Relaxed structures from a DFT study of these cases:
- a Ga vacancy near the interface of amorphous SiO2 on amorphous InGaZnO4
- a Ga vacancy with added H near the interface of amorphous SiO2 on amorphous InGaZnO4

They can include metastable forms and reference structures, such as a clean host or a free molecule. Learned potentials proposed many of the starting structures, and made any amorphous part.

A periodic cell (Ga19HIn20O150Si35Zn20, charge +1, net moment 1 μB), relaxed in r2SCAN:
245
Lattice="11 0 0 0 11 0 0 0 26.3236" pbc="T T T"
O 6.894 4.514 0.015
Si 9.335 10.054 0.134
O 4.75 10.253 0.123
O 7.641 9.93 0.193
O 6.732 1.858 0.397
O 9.772 0.517 0.525
O 1.553 7.432 0.527
Zn 8.852 2.127 0.61
O 4.654 3.713 0.573
Zn 0.446 5.74 0.62
Ga 6.305 0.124 0.746
O 2.158 2.471 0.736
O 2.094 10.387 0.814
In 5.408 5.769 0.911
O 9.534 5.981 1.01
O 6.618 7.462 1.179
O 10.009 8.987 1.192
In 8.615 7.542 1.889
Ga 0.94 8.672 1.906
Zn 3.033 3.827 1.968
In 1.905 0.958 2.197
O 9.093 3.15 2.231
O 1.086 4.675 2.229
O 6.107 10.756 2.518
O 4.342 5.362 2.686
Zn 4.645 9.339 2.651
O 2.733 8.406 2.836
Ga 10.73 3.541 2.91
O 0.018 7.402 3.097
O 0.766 10.207 3.138
O 6.067 2.796 3.184
O 3.538 10.887 3.309
O 0.531 1.975 3.441
Zn 7.911 2.379 3.509
O 3.199 2.502 3.452
Zn 3.711 6.955 3.732
O 8.206 8.468 3.722
Ga 5.593 4.462 3.777
Zn 0.855 5.834 3.924
Zn 7.428 10.217 3.902
In 5.059 1.164 4
O 7.05 5.593 3.958
O 5.183 8.189 4.211
Ga 2.283 9.793 4.154
O 8.607 0.731 4.281
O 10.393 4.451 4.551
In 10.683 0.498 4.693
In 10.014 8.06 4.797
Zn 6.865 7.37 4.869
O 2.485 6.08 4.974
Ga 2.571 2.141 5.154
O 6.179 10.859 5.305
O 1.815 0.477 5.418
O 4.806 4.507 5.444
In 8.421 4.872 5.378
O 7.327 3.057 5.622
O 2.804 8.943 5.685
O 10.83 9.665 5.726
O 4.278 1.829 5.937
Zn 5.028 9.299 5.923
O 8.688 6.894 5.967
O 0.292 6.89 6.128
O 1.861 3.476 6.297
Ga 3.197 4.874 6.288
In 7.934 1.128 6.42
O 10.121 1.682 6.398
Zn 10.845 3.482 6.359
Ga 2.021 7.444 6.477
Ga 5.67 3.396 6.707
O 6.227 7.891 6.857
O 8.348 10.177 7.135
O 9.425 4.62 7.268
In 2.098 10.37 7.252
O 3.282 6.359 7.441
Ga 10.101 6.402 7.478
Zn 10.157 9.688 7.534
O 4.314 10.072 7.638
Ga 4.529 0.905 7.693
O 6.146 1.758 7.673
O 6.53 4.851 7.67
O 3.963 3.814 7.86
Zn 5.324 6.509 7.95
Ga 7.493 8.742 7.872
O 1.688 8.452 8.111
O 2.77 1.178 8.261
Ga 2.323 2.951 8.392
O 0.396 10.82 8.4
Zn 10.346 1.486 8.456
O 8.446 2.088 8.533
O 9.194 7.846 8.468
Ga 7.964 4.009 8.61
O 0.507 3.095 8.786
O 0.426 5.929 8.761
In 2.288 6.882 9.408
H 9.227 7.687 9.481
O 6.953 9.42 9.486
Ga 6.787 1.492 9.556
O 4.694 7.489 9.582
Zn 4.739 4.051 9.737
O 5.055 0.693 9.788
Ga 10.706 4.5 9.779
In 4.825 9.557 9.816
O 6.53 3.347 9.943
O 8.911 4.732 9.977
Zn 0.942 9.748 10.064
O 3.064 3.061 10.197
O 3.551 5.546 10.594
O 2.859 10.123 10.716
O 10.373 10.754 10.694
In 3.116 1.136 10.892
In 8.498 9.852 10.855
O 1.432 8.049 11.008
O 7.715 0.958 11.088
O 9.219 7.828 11.196
O 0.582 5.098 11.327
O 6.516 5.889 11.269
Ga 4.745 6.755 11.449
O 9.89 2.806 11.462
Zn 2.352 4.264 11.528
In 7.851 3.137 11.689
Ga 10.613 1.158 11.876
O 1.343 1.752 11.994
O 4.724 8.56 12.042
In 10.998 7.063 12.176
O 6.993 5.217 12.299
O 5.839 2.795 12.559
O 7.452 9.609 12.635
Zn 10.757 4.047 12.763
In 2.664 9 12.751
O 3.668 1.186 12.917
Zn 8.43 7.992 13.137
Zn 7.851 0.516 13.244
O 4.396 5.844 13.158
O 9.848 0.165 13.294
O 2.028 7 13.437
Si 5.107 1.643 13.525
O 2.318 4.283 13.474
Ga 5.776 9.32 13.513
O 10.023 5.698 13.583
O 10.278 8.492 13.612
O 5.961 0.281 13.698
O 1.275 10.245 13.66
O 8.247 2.394 13.821
Si 2.927 5.752 13.938
In 1.981 2.086 14.014
In 5.569 4.301 14.14
Si 10.728 9.982 14.059
O 10.887 2.742 14.15
O 6.746 7.806 14.239
O 4.091 9.32 14.483
O 4.758 2.534 14.817
Si 9.444 2.68 14.914
Si 9.73 5.614 15.199
O 9.114 4.153 15.511
O 6.458 5.409 15.481
O 3.354 5.689 15.501
O 8.682 6.784 15.599
Si 7.046 6.88 15.567
O 10.309 10.147 15.619
O 2.021 2.183 15.994
O 9.556 1.628 16.124
O 0.088 5.745 16.068
Si 4.007 9.805 16.06
O 5.356 10.64 16.311
O 2.708 10.693 16.387
Si 9.439 0.086 16.603
O 7.853 10.767 16.565
O 6.488 7.604 16.891
Si 3.544 5.189 17.047
Si 2.441 1.137 17.121
O 4.443 3.864 17.052
O 4.046 8.565 17.083
Si 6.481 0.252 17.276
O 6.299 1.866 17.337
Si 0.549 5.549 17.605
O 2.062 4.962 17.655
Si 5.156 7.638 17.814
Si 4.971 2.614 17.918
O 4.396 6.225 17.95
O 3.776 1.531 17.966
O 9.963 10.835 18.102
O 1.282 1.029 18.235
O 0.553 7.027 18.273
O 10.544 4.591 18.448
O 6.373 10.692 18.795
Si 10.914 0.765 19.021
O 5.686 8.19 19.249
O 10.045 2.112 19.266
O 5.367 3.151 19.399
O 2.578 8.13 19.624
Si 10.322 3.622 19.732
Si 1.128 7.406 19.723
Si 5.81 9.681 19.915
O 0.254 0.056 20.425
O 3.127 4.049 20.416
O 4.288 10.007 20.381
O 0.126 8.421 20.485
O 0.653 3.545 20.634
O 1.321 6.057 20.585
Si 4.709 3.889 20.66
O 9.119 4.159 20.704
O 5.264 5.401 20.865
Si 3.293 8.847 20.897
Si 1.77 4.595 21.076
Si 0.564 9.753 21.313
O 6.683 9.766 21.269
O 2.125 9.587 21.734
O 4.039 7.684 21.767
O 4.971 3.036 22.009
Si 5.002 6.425 22.089
Si 8.829 3.965 22.284
O 7.549 3.02 22.525
O 6.468 6.965 22.468
O 1.919 4.684 22.679
O 10.766 9.866 22.692
Si 6.702 10.358 22.797
O 6.04 0.835 22.862
O 8.893 8.032 22.89
Si 6.106 2.433 22.98
O 10.165 3.414 23.011
O 8.533 5.394 23.069
O 8.275 10.588 23.153
O 4.362 5.555 23.332
Si 7.847 6.873 23.258
Si 9.411 9.485 23.432
Si 2.916 5.028 23.888
O 6.016 9.378 23.867
O 5.785 2.887 24.511
Si 10.577 3.396 24.583
O 2.348 6.308 24.724
O 0.745 2.304 24.825
O 2.968 3.664 24.789
O 7.571 6.91 24.871
O 9.73 9.443 25.011
O 3.011 0.886 25.15
O 2.844 9.045 25.089
O 10.912 4.88 25.202
O 9.14 3.12 25.332
Si 2.255 2.332 25.434
In 8.715 5.229 25.623
In 6.17 8.433 25.645
Si 2.747 7.529 25.708
Si 3.158 10.432 25.911
Si 5.959 3.179 26.088
O 4.303 7.236 26.188

A periodic cell (Ga19HIn20O150Si35Zn20, charge +2), relaxed in r2SCAN:
245
Lattice="11 0 0 0 11 0 0 0 26.3236" pbc="T T T"
Si 9.336 10.113 0.096
O 7.64 9.984 0.174
O 4.696 10.28 0.259
O 6.731 1.913 0.404
O 9.762 0.571 0.525
O 1.585 7.465 0.542
Zn 8.85 2.182 0.64
O 4.66 3.772 0.605
Zn 0.485 5.786 0.59
Ga 6.305 0.176 0.733
O 2.158 2.522 0.766
O 2.016 10.406 0.835
In 5.451 5.814 0.937
O 9.583 6.015 1.033
O 10.039 9.049 1.141
O 6.71 7.476 1.178
In 8.704 7.593 1.931
Ga 0.946 8.785 1.865
Zn 3.057 3.899 1.977
In 1.867 1.03 2.208
O 9.122 3.244 2.233
O 1.117 4.772 2.244
O 6.116 10.879 2.518
Zn 4.609 9.472 2.554
O 4.369 5.456 2.711
O 2.696 8.505 2.834
Ga 10.746 3.665 2.929
O 10.975 7.532 3.104
O 6.091 2.921 3.216
O 0.737 10.307 3.183
O 3.514 10.993 3.295
O 0.546 2.098 3.458
Zn 7.928 2.519 3.515
O 3.238 2.608 3.479
Zn 3.709 7.062 3.7
O 8.231 8.599 3.719
Ga 5.623 4.583 3.815
Zn 0.864 5.979 3.89
Zn 7.436 10.34 3.876
In 5.057 1.275 3.969
O 7.088 5.707 3.979
O 5.161 8.333 4.137
Ga 2.281 9.879 4.146
O 8.611 0.861 4.286
O 10.4 4.599 4.568
In 10.698 0.635 4.716
Zn 6.848 7.502 4.787
In 10.038 8.234 4.835
O 2.48 6.208 4.963
Ga 2.615 2.255 5.175
O 6.178 10.976 5.28
O 1.831 0.611 5.446
O 4.845 4.657 5.489
In 8.446 5.042 5.456
O 7.353 3.227 5.657
O 2.776 9.066 5.703
O 10.774 9.85 5.823
Zn 5.026 9.402 5.868
O 4.33 1.947 5.962
O 8.696 7.063 5.994
O 0.302 7.055 6.164
O 1.919 3.597 6.309
Ga 3.207 5.01 6.264
In 7.94 1.283 6.378
O 10.129 1.898 6.364
Zn 10.898 3.695 6.352
Ga 2.023 7.572 6.506
Ga 5.687 3.521 6.745
O 6.228 7.987 6.757
O 8.276 10.44 7.26
In 2.093 10.51 7.262
O 9.478 4.831 7.381
O 3.282 6.479 7.422
Ga 10.108 6.678 7.554
O 4.354 10.142 7.599
Ga 4.623 0.959 7.674
O 6.212 1.878 7.695
O 6.573 4.974 7.73
Ga 7.57 8.804 7.727
Zn 10.109 9.883 7.654
O 4.026 3.94 7.91
Zn 5.371 6.624 7.919
O 1.737 8.619 8.201
O 2.868 1.256 8.296
Zn 10.389 1.681 8.349
Ga 2.43 3.039 8.412
O 9.28 8.167 8.408
O 0.416 0.037 8.468
O 8.538 2.297 8.578
O 0.601 3.243 8.724
Ga 7.993 4.146 8.664
O 0.507 6.145 8.786
In 2.438 6.973 9.426
O 6.953 9.162 9.441
Ga 6.899 1.544 9.54
O 4.657 7.477 9.563
Ga 10.879 4.663 9.673
O 5.183 0.677 9.76
Zn 4.832 4.08 9.795
In 4.898 9.542 9.757
O 6.643 3.409 9.986
O 9.044 4.965 10.025
Zn 1.002 9.64 9.968
O 3.141 3.041 10.245
O 3.596 5.529 10.612
H 8.926 5.847 10.567
In 8.638 8.958 10.628
O 2.929 10.046 10.662
O 10.267 10.27 10.663
In 3.13 1.074 10.794
O 7.834 1.006 11.067
O 1.466 7.991 11.079
O 0.666 4.948 11.311
O 6.513 5.78 11.344
O 9.848 2.683 11.435
Ga 4.811 6.657 11.509
O 9.168 7.11 11.46
Ga 10.414 0.894 11.591
Zn 2.506 4.236 11.602
O 1.204 1.381 11.796
In 7.781 3.058 11.847
O 4.735 8.454 12.037
In 0.158 6.864 12.303
O 7.022 5.103 12.442
O 5.708 2.638 12.459
O 7.537 9.322 12.463
Zn 10.937 3.79 12.7
In 2.692 8.952 12.723
Zn 7.868 0.242 12.949
O 3.613 1.023 12.883
O 9.839 0.047 13.208
O 4.372 5.748 13.205
Zn 8.439 7.706 13.279
O 5.978 0.093 13.48
Si 5.083 1.46 13.463
O 2.239 4.272 13.488
O 2.046 6.989 13.5
O 10.306 8.389 13.534
Ga 5.791 9.181 13.453
O 10.237 5.427 13.599
O 1.252 10.202 13.741
O 8.185 2.152 13.802
In 1.72 1.391 13.878
Si 2.897 5.69 13.984
Si 10.664 9.874 14.024
O 10.858 2.52 14.109
In 5.515 4.154 14.111
O 6.696 7.756 14.312
O 4.077 9.263 14.448
O 4.941 2.308 14.816
Si 9.396 2.481 14.86
Si 9.761 5.398 15.152
O 8.666 6.603 15.339
O 9.069 3.966 15.425
O 6.389 5.283 15.464
O 3.303 5.671 15.547
Si 7.026 6.725 15.559
O 10.193 10.006 15.566
O 2.161 1.933 15.757
Si 4.039 9.689 16.043
O 9.549 1.484 16.106
O 0.022 5.589 16.126
O 5.331 10.625 16.246
O 2.7 10.486 16.464
O 7.809 10.668 16.616
Si 9.392 10.953 16.608
Si 2.452 1.004 17.038
O 4.392 3.775 16.988
O 6.624 7.382 16.972
O 4.206 8.43 17.021
Si 3.527 5.126 17.067
Si 6.43 0.195 17.277
O 6.277 1.809 17.364
O 2.051 4.897 17.696
Si 0.519 5.436 17.654
Si 5.248 7.498 17.838
O 3.739 1.456 17.916
Si 4.929 2.554 17.897
O 1.204 1.064 18.049
O 4.427 6.117 17.979
O 9.982 10.717 18.082
O 0.467 6.923 18.292
O 10.544 4.449 18.485
O 6.274 10.618 18.781
Si 10.935 0.689 18.959
O 10.04 1.992 19.306
O 5.719 8.101 19.27
O 5.272 3.115 19.378
O 2.503 7.997 19.628
Si 1.029 7.323 19.743
Si 10.326 3.501 19.782
Si 5.747 9.607 19.916
O 4.203 9.89 20.323
O 0.433 10.979 20.308
O 3.11 4.126 20.451
O 0.05 8.38 20.475
O 1.162 5.987 20.635
O 0.663 3.443 20.685
Si 4.684 3.875 20.662
O 9.108 4.054 20.719
O 5.336 5.347 20.88
Si 3.239 8.726 20.883
Si 1.721 4.561 21.125
Si 0.558 9.703 21.277
O 6.582 9.755 21.288
O 4.028 7.592 21.743
O 2.086 9.44 21.762
O 4.932 3.004 22.001
Si 5.027 6.374 22.09
Si 8.808 3.937 22.302
O 6.465 6.973 22.492
O 7.513 3.021 22.571
O 10.702 9.95 22.602
O 1.896 4.677 22.725
Si 6.635 10.358 22.81
O 5.982 0.835 22.893
O 8.898 8.053 22.868
Si 6.062 2.432 22.999
O 10.145 3.396 23.038
O 8.544 5.4 23.027
O 8.213 10.592 23.128
Si 7.871 6.875 23.237
O 4.376 5.511 23.331
Si 9.383 9.525 23.387
Si 2.926 5.026 23.906
O 5.963 9.397 23.911
O 5.731 2.898 24.526
Si 10.578 3.419 24.601
O 2.395 6.32 24.749
O 2.974 3.672 24.819
O 0.74 2.325 24.859
O 7.625 6.927 24.857
O 9.728 9.524 24.965
O 2.856 9.072 25.121
O 3.001 0.902 25.207
O 10.923 4.912 25.195
O 9.147 3.167 25.368
Si 2.249 2.356 25.465
In 8.735 5.271 25.656
Si 2.784 7.55 25.728
In 6.235 8.428 25.653
Si 3.129 10.449 25.962
Si 5.946 3.225 26.09
O 4.343 7.278 26.216
O 6.892 4.555 26.312

A periodic cell (Ga19HIn20O150Si35Zn20, charge +2), relaxed in r2SCAN:
245
Lattice="11 0 0 0 11 0 0 0 26.3236" pbc="T T T"
O 6.859 4.552 0.027
Si 9.293 10.137 0.119
O 7.596 10.002 0.21
O 6.675 1.917 0.431
O 4.603 10.314 0.391
O 9.724 0.589 0.559
O 4.605 3.791 0.596
Zn 0.45 5.799 0.614
O 1.543 7.484 0.572
Zn 8.798 2.2 0.694
Ga 6.271 0.185 0.793
O 2.042 2.579 0.752
O 1.896 10.436 0.83
In 5.428 5.826 0.946
O 9.556 6.011 1.099
O 6.741 7.45 1.192
O 9.989 9.056 1.153
Zn 2.985 3.96 1.934
Ga 0.842 8.844 1.877
In 8.711 7.597 2.042
In 1.743 1.088 2.183
O 9.103 3.169 2.332
O 1.051 4.828 2.303
Zn 4.479 9.54 2.472
O 6.092 10.935 2.591
O 4.326 5.493 2.704
O 2.49 8.557 2.877
Ga 10.677 3.737 3.018
O 3.406 0.034 3.215
O 6.068 3.003 3.209
O 10.794 7.6 3.184
O 0.624 10.424 3.183
O 3.182 2.643 3.37
O 0.577 2.216 3.626
Zn 3.539 7.082 3.606
Zn 7.883 2.588 3.675
In 4.948 1.357 3.833
Ga 5.584 4.645 3.827
O 8.122 8.643 3.827
O 7.089 5.745 4.027
Zn 0.728 6.056 3.957
O 5.008 8.348 3.977
Zn 7.274 10.389 4.081
Ga 2.179 9.979 4.173
O 8.505 0.866 4.437
O 10.261 4.702 4.621
Zn 6.643 7.53 4.644
In 10.637 0.665 4.747
Ga 2.459 2.328 5.038
O 2.403 6.247 4.953
In 9.925 8.309 4.962
O 1.867 0.617 5.429
O 5.772 10.986 5.371
O 4.854 4.795 5.51
O 7.334 3.233 5.679
In 8.289 5.165 5.665
O 2.732 9.087 5.694
O 4.304 2.155 5.779
Zn 4.825 9.234 5.821
O 10.856 9.881 5.856
O 1.885 3.646 6.237
Ga 3.17 5.038 6.234
O 0.244 7.071 6.202
Zn 10.878 3.779 6.342
O 8.624 7.226 6.284
O 10.184 1.946 6.39
In 8.033 1.357 6.538
Ga 1.974 7.597 6.507
O 6.114 7.915 6.617
Ga 5.632 3.528 6.73
Ga 4.724 0.802 7.047
O 8.28 10.303 7.011
In 2.092 10.533 7.304
O 9.497 4.876 7.42
O 3.229 6.493 7.407
Ga 7.651 8.61 7.513
O 6.653 4.976 7.648
O 4.353 10.073 7.605
O 6.138 1.792 7.696
Ga 10.176 6.71 7.694
Zn 10.104 9.945 7.681
O 4.037 3.989 7.883
Zn 5.339 6.599 7.871
O 3.076 1.24 8.099
O 1.715 8.611 8.214
Zn 10.45 1.737 8.388
Ga 2.52 2.95 8.387
O 0.433 0.074 8.5
O 8.523 2.232 8.516
O 9.407 8.236 8.521
O 0.696 3.231 8.727
Ga 8.019 4.115 8.679
O 0.509 6.09 8.883
O 6.978 9.021 9.234
In 2.444 6.937 9.431
O 4.659 7.432 9.545
Ga 6.778 1.519 9.567
Ga 10.854 4.567 9.735
In 4.943 9.502 9.662
Zn 4.833 4.085 9.777
O 6.613 3.385 9.921
Zn 1.039 9.592 9.98
O 5.299 0.519 10.115
O 9.04 4.696 10.111
O 3.205 2.958 10.222
In 8.615 9.008 10.512
O 3.618 5.492 10.614
O 2.946 10 10.648
O 10.318 10.215 10.689
In 3.298 1.006 10.842
O 7.933 1.085 10.99
H 8.911 6.336 11.027
O 1.509 7.942 11.106
O 0.72 4.905 11.338
O 6.56 5.795 11.291
O 10.064 2.592 11.427
Ga 4.851 6.635 11.492
O 9.238 7.147 11.475
Ga 10.575 0.812 11.615
Zn 2.557 4.158 11.575
In 8.004 3.176 11.674
O 1.352 1.305 11.842
O 4.785 8.422 12.039
O 5.828 2.618 12.426
O 7.114 5.115 12.388
In 0.273 6.807 12.364
O 7.581 9.322 12.357
Zn 0.076 3.748 12.745
In 2.756 8.931 12.712
Zn 7.937 0.299 12.829
O 3.731 1.002 12.943
O 9.899 0.033 13.219
O 4.443 5.7 13.182
Zn 8.494 7.836 13.338
Ga 5.85 9.205 13.415
O 6.111 0.098 13.514
Si 5.212 1.466 13.465
O 2.289 4.234 13.469
O 2.135 6.951 13.516
O 10.369 8.371 13.506
O 10.266 5.389 13.594
O 8.293 2.253 13.68
O 1.309 10.166 13.776
In 1.83 1.348 13.916
In 5.728 4.167 14.001
Si 2.983 5.636 13.977
Si 10.715 9.856 14.032
O 10.948 2.499 14.149
O 6.774 7.836 14.35
O 4.134 9.289 14.433
O 5.103 2.362 14.794
Si 9.443 2.485 14.821
Si 9.797 5.385 15.156
O 8.714 6.601 15.34
O 9.121 3.952 15.447
O 6.404 5.332 15.441
O 3.355 5.629 15.542
Si 7.075 6.755 15.567
O 10.192 9.954 15.559
O 2.265 1.927 15.783
O 9.523 1.443 16.037
Si 4.087 9.69 16.034
O 0.068 5.586 16.115
O 5.352 10.656 16.263
O 2.741 10.469 16.478
Si 9.402 10.928 16.591
O 7.825 10.634 16.662
O 4.417 3.748 17.029
O 6.687 7.376 17.002
O 4.27 8.42 16.995
Si 2.512 0.986 17.067
Si 3.571 5.111 17.068
Si 6.452 0.191 17.312
O 6.318 1.806 17.419
Si 0.552 5.441 17.649
O 2.087 4.92 17.7
Si 5.292 7.491 17.84
Si 4.963 2.544 17.945
O 3.787 1.427 17.964
O 4.471 6.11 17.973
O 1.247 1.061 18.055
O 10.027 10.722 18.054
O 0.463 6.931 18.28
O 10.578 4.452 18.482
O 6.28 10.609 18.813
Si 10.964 0.692 18.947
O 10.069 1.997 19.279
O 5.724 8.096 19.285
O 5.281 3.117 19.427
O 2.481 8.003 19.628
Si 1.005 7.335 19.737
Si 10.338 3.502 19.774
Si 5.734 9.599 19.939
O 4.184 9.883 20.323
O 0.43 10.985 20.31
O 3.102 4.166 20.464
O 0.025 8.392 20.471
O 1.128 5.999 20.63
O 0.659 3.452 20.705
Si 4.671 3.89 20.692
O 9.099 4.03 20.697
O 5.343 5.352 20.922
Si 3.215 8.726 20.886
Si 1.706 4.586 21.134
Si 0.536 9.709 21.282
O 6.54 9.746 21.331
O 3.997 7.59 21.749
O 2.063 9.438 21.769
O 4.881 3.015 22.036
Si 5.008 6.389 22.118
Si 8.773 3.946 22.278
O 6.428 7.019 22.535
O 7.471 3.037 22.553
O 10.679 9.96 22.608
O 1.874 4.727 22.734
Si 6.605 10.372 22.843
O 5.949 0.848 22.909
O 8.872 8.074 22.886
Si 6.031 2.446 23.012
O 8.512 5.423 22.954
O 10.089 3.411 23.052
O 8.187 10.614 23.135
Si 7.856 6.88 23.232
O 4.357 5.532 23.362
Si 9.358 9.548 23.398
Si 2.901 5.048 23.923
O 5.945 9.438 23.979
O 5.716 2.915 24.54
Si 10.523 3.432 24.613
O 0.692 2.333 24.83
O 2.934 3.679 24.814
O 2.386 6.331 24.794
O 7.626 6.904 24.859
O 9.684 9.555 24.982
O 2.962 0.924 25.247
O 10.881 4.923 25.216
O 2.83 9.091 25.162
O 9.106 3.177 25.407
Si 2.189 2.377 25.457
In 8.708 5.279 25.723
In 6.272 8.409 25.676
Si 2.756 7.569 25.771
Si 3.06 10.472 26.007
Si 5.903 3.232 26.107
O 4.319 7.318 26.273

A periodic cell (Ga19HIn20O150Si35Zn20, charge +2), relaxed in r2SCAN:
245
Lattice="11 0 0 0 11 0 0 0 26.3236" pbc="T T T"
O 6.895 4.519 0.014
Si 9.334 10.069 0.126
O 7.639 9.94 0.189
O 4.726 10.247 0.179
O 6.729 1.867 0.405
O 9.767 0.527 0.548
O 1.562 7.435 0.527
Zn 8.848 2.137 0.608
O 4.654 3.725 0.584
Zn 0.454 5.752 0.598
Ga 6.303 0.132 0.741
O 2.153 2.474 0.74
O 2.06 10.373 0.82
In 5.418 5.778 0.912
O 9.543 5.984 1.012
O 6.625 7.474 1.187
O 10.015 9 1.179
In 8.625 7.554 1.881
Ga 0.948 8.707 1.877
Zn 3.045 3.838 1.954
In 1.897 0.971 2.192
O 9.108 3.165 2.227
O 1.101 4.697 2.22
O 6.111 10.785 2.52
Zn 4.635 9.369 2.604
O 4.35 5.385 2.691
O 2.736 8.429 2.83
Ga 10.742 3.572 2.9
O 0.03 7.437 3.09
O 0.762 10.231 3.148
O 6.08 2.823 3.196
O 3.533 10.912 3.302
O 0.548 2.013 3.45
Zn 7.918 2.396 3.492
O 3.219 2.528 3.453
Zn 3.722 6.981 3.719
O 8.214 8.489 3.719
Ga 5.594 4.487 3.782
Zn 0.886 5.872 3.886
Zn 7.429 10.236 3.888
In 5.061 1.187 3.986
O 7.054 5.616 3.962
Ga 2.289 9.806 4.143
O 5.183 8.232 4.195
O 8.607 0.753 4.28
O 10.4 4.491 4.541
In 10.688 0.526 4.675
Zn 6.861 7.396 4.839
In 10.029 8.091 4.787
O 2.494 6.115 4.972
Ga 2.579 2.168 5.146
O 6.19 10.89 5.306
O 1.816 0.51 5.425
In 8.426 4.897 5.375
O 4.817 4.542 5.457
O 7.33 3.09 5.641
O 2.795 8.978 5.693
O 10.811 9.706 5.739
O 4.288 1.853 5.938
Zn 5.032 9.321 5.904
O 8.712 6.916 5.969
O 0.31 6.941 6.132
O 1.876 3.499 6.298
Zn 10.864 3.52 6.304
Ga 3.199 4.905 6.28
In 7.922 1.152 6.402
O 10.122 1.724 6.378
Ga 2.031 7.479 6.484
Ga 5.673 3.422 6.715
O 6.226 7.897 6.835
O 8.324 10.222 7.181
In 2.1 10.41 7.246
O 9.444 4.64 7.278
O 3.274 6.388 7.443
Ga 10.111 6.429 7.45
Zn 10.142 9.783 7.53
O 4.332 10.083 7.628
Ga 4.549 0.913 7.666
O 6.154 1.779 7.689
O 6.542 4.871 7.69
Ga 7.486 8.748 7.849
O 3.977 3.849 7.871
Zn 5.335 6.52 7.95
O 1.702 8.51 8.154
O 2.801 1.19 8.276
Zn 10.363 1.568 8.399
Ga 2.358 2.969 8.4
O 9.192 7.863 8.447
O 0.393 10.886 8.421
O 8.462 2.106 8.533
Ga 7.981 4.019 8.602
O 0.546 3.128 8.795
O 0.421 5.988 8.769
In 2.324 6.894 9.413
H 9.213 7.663 9.425
O 6.953 9.347 9.498
Ga 6.803 1.496 9.565
O 4.683 7.483 9.582
O 5.089 0.672 9.809
Zn 4.771 4.068 9.752
Ga 10.739 4.54 9.752
In 4.828 9.546 9.802
O 6.557 3.348 9.945
O 8.935 4.692 10.007
Zn 0.986 9.691 10.001
O 3.099 3.054 10.211
O 3.561 5.545 10.596
O 2.869 10.101 10.708
O 10.4 10.61 10.722
In 8.484 9.809 10.84
In 3.141 1.118 10.874
O 1.426 8.023 11.026
O 7.769 0.928 11.074
O 0.59 5.074 11.329
O 6.531 5.893 11.305
O 9.162 7.764 11.305
O 9.906 2.758 11.489
Zn 2.383 4.266 11.525
Ga 4.785 6.728 11.462
In 7.88 3.209 11.672
Ga 10.615 1.087 11.83
O 1.34 1.688 11.97
O 4.728 8.54 12.055
In 0.03 7.025 12.231
O 7.045 5.21 12.373
O 5.852 2.736 12.494
In 2.658 8.978 12.748
O 7.461 9.608 12.655
Zn 10.813 3.993 12.76
O 3.676 1.163 12.918
Zn 7.851 0.509 13.211
O 4.376 5.809 13.159
Zn 8.39 7.938 13.153
O 9.827 0.126 13.263
O 2.019 6.973 13.444
Si 5.122 1.634 13.503
O 2.284 4.253 13.467
Ga 5.749 9.304 13.528
O 10.063 5.631 13.588
O 10.257 8.459 13.627
O 5.974 0.26 13.688
O 1.254 10.223 13.66
O 8.237 2.354 13.81
Si 2.913 5.715 13.949
In 1.968 2.025 13.981
In 5.639 4.308 14.06
Si 10.708 9.952 14.06
O 10.877 2.703 14.162
O 6.738 7.815 14.255
O 4.071 9.316 14.487
O 4.829 2.551 14.786
Si 9.426 2.647 14.917
Si 9.726 5.573 15.197
O 9.077 4.121 15.49
O 6.41 5.411 15.486
O 3.32 5.671 15.509
O 8.671 6.754 15.548
Si 7.034 6.863 15.578
O 10.277 10.135 15.61
O 2.086 2.173 15.955
O 9.538 1.603 16.128
O 0.066 5.703 16.083
Si 3.995 9.793 16.071
O 5.338 10.645 16.296
O 2.688 10.671 16.4
Si 9.416 0.062 16.616
O 7.832 10.748 16.576
O 6.498 7.593 16.904
Si 2.44 1.127 17.116
O 4.423 3.839 17.053
Si 3.533 5.169 17.051
O 4.057 8.552 17.087
Si 6.46 0.24 17.285
O 6.286 1.853 17.348
Si 0.537 5.523 17.622
O 2.052 4.945 17.668
Si 5.158 7.617 17.826
Si 4.96 2.604 17.931
O 4.397 6.206 17.943
O 3.763 1.513 17.975
O 9.956 10.815 18.106
O 1.235 1.076 18.175
O 0.528 7.004 18.278
O 10.533 4.557 18.454
O 6.339 10.669 18.795
Si 10.904 0.761 19.015
O 10.019 2.09 19.289
O 5.68 8.168 19.261
O 5.35 3.14 19.41
O 2.555 8.096 19.633
Si 10.312 3.602 19.749
Si 1.096 7.389 19.732
Si 5.785 9.663 19.924
O 0.313 0.047 20.392
O 3.121 4.078 20.417
O 4.258 9.98 20.376
O 0.099 8.418 20.48
O 0.652 3.52 20.64
O 1.267 6.042 20.601
Si 4.699 3.892 20.668
O 9.111 4.153 20.714
O 5.283 5.393 20.875
Si 3.273 8.816 20.904
Si 1.754 4.588 21.084
Si 0.558 9.745 21.305
O 6.652 9.763 21.28
O 4.032 7.661 21.771
O 2.107 9.547 21.752
O 4.946 3.036 22.017
Si 5.006 6.414 22.098
Si 8.816 3.962 22.292
O 7.53 3.027 22.533
O 6.464 6.972 22.486
O 1.913 4.674 22.688
O 10.734 9.903 22.662
Si 6.672 10.362 22.805
O 6.015 0.84 22.864
O 8.893 8.039 22.896
Si 6.087 2.436 22.985
O 10.153 3.406 23.014
O 8.53 5.395 23.079
O 8.244 10.589 23.163
O 4.364 5.543 23.338
Si 7.849 6.877 23.263
Si 9.398 9.502 23.423
Si 2.917 5.016 23.89
O 5.979 9.395 23.885
O 5.771 2.887 24.519
Si 10.575 3.392 24.581
O 2.353 6.295 24.734
O 0.739 2.299 24.829
O 2.969 3.654 24.794
O 7.582 6.92 24.879
O 9.737 9.476 25
O 2.845 9.041 25.093
O 3.004 0.876 25.169
O 10.91 4.878 25.198
O 9.138 3.123 25.336
Si 2.249 2.327 25.436
In 8.718 5.234 25.623
In 6.175 8.43 25.643
Si 2.755 7.523 25.707
Si 3.143 10.422 25.925
Si 5.955 3.187 26.09
O 4.311 7.238 26.189
